Relaxed surfaces of PbLa10S16 (P-4)

Miller indices refer to the conventional cell with roughly a = 8.8 Å, c = 8.8 Å. A slab's termination, or an adsorbate's site, needn't be the most stable one. Unless it was free, the lattice is the bulk crystal's, which may come from another functional.

A (110) slab (40 La, 4 Pb and 64 S atoms), relaxed in r2SCAN:
108
Lattice="12.4461 0 0 0 17.4565 0 0 0 28.0861" pbc="T T F"
Pb 12.083 17.223 7.965
S 4.78 1.483 8.506
S 11.024 5.938 8.535
S 11.156 14.715 8.498
S 4.764 10.264 8.571
La 4.165 16.261 8.709
La 4.045 7.633 8.806
La 10.239 3.383 8.92
La 10.321 12.026 8.908
S 3.513 4.943 9.278
S 9.963 0.551 9.424
S 0.495 2.697 9.417
S 6.772 7.125 9.373
S 9.786 9.397 9.369
S 3.589 13.643 9.355
S 6.872 15.851 9.406
S 0.596 11.463 9.455
S 1.571 16.942 9.814
S 7.805 3.886 10.205
La 6.984 9.909 10.246
S 7.898 12.684 10.219
La 6.889 1.128 10.304
La 0.749 5.498 10.325
S 1.689 8.275 10.279
La 0.839 14.136 10.453
La 3.037 2.197 10.637
La 9.28 6.692 10.656
La 3.106 10.914 10.772
La 9.344 15.341 10.803
La 5.462 5.375 11.455
La 5.522 14.12 11.511
S 4.494 16.904 11.543
S 10.812 4.005 11.644
La 11.783 9.891 11.628
S 10.89 12.709 11.648
S 4.647 8.221 11.674
La 11.706 1.266 11.839
S 11.762 7.145 12.343
S 5.512 2.645 12.399
S 2.599 4.762 12.448
S 11.847 15.917 12.391
S 8.739 0.449 12.468
S 8.732 9.183 12.49
S 5.614 11.403 12.462
S 2.679 13.497 12.537
S 1.705 1.541 13.209
S 7.748 6.063 13.193
La 8.597 3.302 13.306
La 2.342 7.526 13.322
S 1.635 10.341 13.323
S 7.821 14.77 13.262
La 8.697 12.01 13.381
La 2.395 16.229 13.485
Pb 6.24 8.597 14
Pb 6.206 17.326 14.086
La 10.051 7.501 14.601
La 3.749 3.281 14.705
S 10.812 1.613 14.764
S 4.626 6.042 14.824
La 3.849 12.031 14.78
La 10.104 16.254 14.764
S 10.741 10.269 14.877
S 4.698 14.791 14.893
S 9.767 4.769 15.549
S 3.714 0.454 15.596
S 6.832 2.675 15.624
S 3.707 9.177 15.618
S 9.847 13.49 15.638
S 0.6 7.188 15.695
S 6.934 11.373 15.687
S 0.684 15.873 15.743
La 0.74 9.995 16.247
S 1.556 3.981 16.438
S 1.634 12.733 16.442
S 7.8 16.949 16.412
La 0.663 1.163 16.458
S 7.952 8.176 16.543
La 6.925 5.392 16.575
La 6.984 14.104 16.631
La 9.34 2.185 17.314
La 3.102 6.613 17.283
La 9.409 10.926 17.449
La 3.166 15.42 17.43
La 11.607 5.408 17.633
La 5.462 1.181 17.84
La 5.557 9.856 17.782
La 11.697 14.226 17.761
S 10.757 17.003 17.807
S 4.548 3.956 17.867
S 4.641 12.614 17.882
S 10.876 8.214 18.272
S 11.85 2.734 18.631
S 2.66 0.668 18.717
S 8.858 4.914 18.732
S 5.574 7.122 18.68
S 2.483 9.279 18.662
S 11.951 11.425 18.669
S 5.674 15.853 18.713
S 8.933 13.671 18.808
La 2.125 3.298 19.178
La 2.207 12.111 19.166
La 8.401 16.361 19.28
La 8.281 7.533 19.377
S 7.682 1.536 19.516
S 1.29 5.987 19.588
S 7.666 10.211 19.581
S 1.422 14.666 19.551
Pb 0.363 8.495 20.121

A (110) slab (20 La, 2 Pb and 32 S atoms), relaxed in r2SCAN with the first 21 atoms held:
54
Lattice="8.7282 0 0 0 12.4461 0 0 0 27.4207" pbc="T T F"
S 4.759 10.862 11.492
S 0.482 4.613 11.571
La 3.298 5.48 11.584
La 7.514 11.713 11.719
S 8.247 8.695 12.433
S 1.588 11.779 12.416
S 3.97 2.551 12.459
S 6.054 5.558 12.469
La 1.214 2.324 13.31
La 5.43 8.682 13.3
S 7.14 1.627 13.376
S 2.675 7.797 13.378
Pb 0 6.223 14.043
S 2.675 4.649 14.708
S 7.14 10.819 14.71
La 5.43 3.764 14.786
La 1.214 10.122 14.777
S 6.054 6.888 15.617
S 3.97 9.895 15.627
S 1.588 0.667 15.67
S 8.247 3.751 15.653
Pb 0.15 12.157 8.012
S 2.663 11.103 8.474
S 7.185 4.714 8.553
La 1.137 4.174 8.779
La 5.3 10.251 8.855
S 6.031 0.525 9.305
S 3.77 3.554 9.335
S 8.096 9.944 9.318
S 1.564 6.874 9.406
S 0.474 1.553 10
S 4.771 7.845 10.187
La 7.525 6.889 10.297
La 3.316 0.795 10.388
La 6.509 3.065 10.795
La 2.069 9.279 10.88
S 4.791 1.569 16.42
S 0.506 7.795 16.361
La 7.577 0.696 16.498
La 3.332 6.959 16.587
La 6.493 9.404 17.343
La 2.067 3.156 17.393
S 4.773 4.589 17.78
S 0.454 10.763 17.753
La 3.251 11.728 17.753
La 7.559 5.487 17.856
S 8.095 2.687 18.706
S 1.61 5.688 18.673
S 3.767 8.907 18.734
S 6 11.888 18.657
La 5.416 2.173 19.209
La 1.097 8.416 19.249
S 2.788 1.449 19.506
S 7.186 7.722 19.501

A (100) slab (20 La, 2 Pb and 32 S atoms), relaxed in r2SCAN with the first 29 atoms held:
54
Lattice="8.7282 0 0 0 8.8008 0 0 0 33.2371" pbc="T T F"
S 8.247 2.887 12.146
S 2.675 1.583 12.179
La 5.43 2.264 12.75
S 4.759 5.084 13.013
S 6.054 8.158 13.12
La 7.514 5.525 13.775
La 3.298 7.588 13.801
S 1.588 5.079 14.315
S 0.482 8.191 14.424
La 1.214 2.238 14.812
S 3.97 1.477 15.254
S 7.14 2.778 15.258
La 6.594 0 15.937
S 7.14 6.023 16.616
S 3.97 7.324 16.621
La 1.214 6.563 17.062
S 0.482 0.609 17.451
S 1.588 3.721 17.56
La 3.298 1.213 18.073
La 7.514 3.275 18.1
S 6.054 0.642 18.754
S 4.759 3.717 18.861
La 5.43 6.536 19.124
S 8.247 5.914 19.728
S 2.675 7.217 19.695
Pb 0 0 20.338
La 2.134 4.4 20.338
S 8.247 2.887 20.947
S 2.675 1.583 20.98
S 3.938 7.683 7.939
La 1.449 6.749 8.481
S 0.541 0.576 8.71
S 1.55 3.875 8.745
La 3.287 1.392 9.279
La 7.622 2.99 9.448
S 4.863 3.864 9.828
S 5.989 0.75 10.135
La 5.344 6.72 10.374
S 8.104 5.928 10.59
S 2.591 7.178 11.007
La 2.151 4.387 11.584
Pb 8.646 8.731 11.565
La 5.439 2.245 21.595
S 4.809 5.063 21.716
S 6.089 8.22 21.842
La 7.453 5.61 22.83
La 3.448 7.272 23.011
S 1.581 4.97 23.096
La 1.247 2.163 23.397
S 0.416 8.236 23.512
S 3.928 1.16 24.111
S 7.26 2.893 24.095
La 6.539 0.219 24.64
S 5.54 6.521 24.867

A (001) slab (20 La, 2 Pb and 32 S atoms), relaxed in r2SCAN:
54
Lattice="8.8008 0 0 0 8.8008 0 0 0 32.3072" pbc="T T F"
S 1.576 3.892 7.97
S 7.225 4.909 7.97
La 8.034 2.314 8.533
La 0.767 6.487 8.533
S 1.673 0.535 9.012
S 7.128 8.266 9.012
La 4.4 0 9.863
S 5.137 2.713 10.12
S 3.664 6.088 10.12
La 2.351 3.323 10.539
La 6.45 5.478 10.539
S 8.259 2.874 11.272
S 0.541 5.927 11.272
Pb 0 0 11.564
S 2.887 0.621 12.298
S 5.914 8.18 12.298
La 5.525 2.234 13.029
La 3.275 6.567 13.029
S 2.783 3.748 13.383
S 6.018 5.053 13.383
La 0 4.4 13.92
S 8.148 1.601 14.466
S 0.653 7.2 14.466
La 2.243 1.218 15.089
La 6.558 7.583 15.089
S 5.074 1.476 15.754
S 3.727 7.324 15.754
S 1.476 3.727 16.553
S 7.324 5.074 16.553
La 7.583 2.243 17.219
La 1.218 6.558 17.219
S 1.601 0.653 17.841
S 7.2 8.148 17.841
La 4.4 0 18.387
S 5.053 2.783 18.924
S 3.748 6.018 18.924
La 2.234 3.275 19.278
La 6.567 5.525 19.278
S 8.18 2.887 20.01
S 0.621 5.914 20.01
Pb 0 0 20.743
S 2.874 0.541 21.035
S 5.927 8.259 21.035
La 5.478 2.351 21.768
La 3.323 6.45 21.768
S 2.713 3.664 22.187
S 6.088 5.137 22.187
La 0 4.4 22.444
S 8.266 1.673 23.295
S 0.535 7.128 23.295
La 2.314 0.767 23.775
La 6.487 8.034 23.775
S 4.909 1.576 24.337
S 3.892 7.225 24.337

A (121) slab (30 La, 3 Pb and 48 S atoms), relaxed in r2SCAN with the first 34 atoms held:
81
Lattice="12.395 0 0 -0.1026 15.2013 0 0 0 26.4078" pbc="T T F"
S 3.757 6.079 11.207
S 9.953 9.843 11.191
S 3.741 13.708 11.318
S 1.747 0.994 11.408
S 12.136 4.819 11.376
S 1.608 8.523 11.448
S 12.199 12.406 11.412
S 6.918 3.311 12.035
S 6.905 7.139 12
S 6.858 10.797 11.999
S 6.898 14.799 12.088
La 9.112 12.58 12.331
La 4.643 1.27 12.442
La 9.33 4.955 12.439
La 4.525 8.815 12.403
S 3.055 3.574 13.246
S 10.865 7.272 13.249
S 2.905 11.117 13.25
S 10.768 14.77 13.224
La 1.368 6.227 13.31
Pb 12.292 10.106 13.319
La 1.358 14.023 13.323
La 5.329 12.652 13.639
La 8.59 1.272 13.823
La 5.412 5.145 13.814
La 8.362 8.794 13.876
S 3.658 7.28 14.72
S 9.904 11.132 14.795
S 3.704 14.896 14.779
S 9.99 3.56 14.906
S 6.053 2.258 15
S 7.893 6.047 14.996
S 5.888 9.872 14.964
S 7.754 13.576 15.036
S 8.258 3 7.914
S 9.512 9.279 7.906
S 0.821 5.691 8.408
S 0.604 1.934 8.512
S 0.772 9.602 8.509
S 0.94 13.283 8.472
La 10.862 3.839 8.828
La 10.97 11.39 8.838
La 2.825 0.068 9.02
La 2.74 7.618 8.992
S 4.783 2.044 9.531
Pb 6.697 4.572 9.518
S 4.661 9.595 9.508
S 9.265 13.762 9.456
La 7.699 0.981 9.734
S 9.147 6.058 9.652
La 7.602 8.958 9.845
La 11.481 7.633 10.092
La 2.288 11.351 10.319
La 2.147 3.728 10.379
La 11.564 15.18 10.362
S 9.922 2.172 10.981
S 0.795 0.767 15.434
S 0.68 8.349 15.402
S 0.761 12.185 15.781
La 3.152 2.655 15.993
S 0.878 4.624 16.021
La 3.161 10.25 16.006
La 10.676 6.26 16.3
La 10.6 13.827 16.273
S 9.005 1.026 16.722
La 7.608 3.824 16.841
S 4.728 4.845 16.811
S 9.133 8.667 16.765
La 7.691 11.172 16.837
S 4.758 12.448 16.926
Pb 5.81 15.059 16.898
La 11.434 2.357 17.202
La 2.2 6.788 17.407
La 2.016 14.279 17.389
La 11.723 9.838 17.532
S 3.804 1.1 18.217
S 9.809 4.4 18.307
S 9.884 11.974 18.26
S 2.301 9.448 18.392
S 12.074 7.222 18.506
S 12.01 15.072 18.465
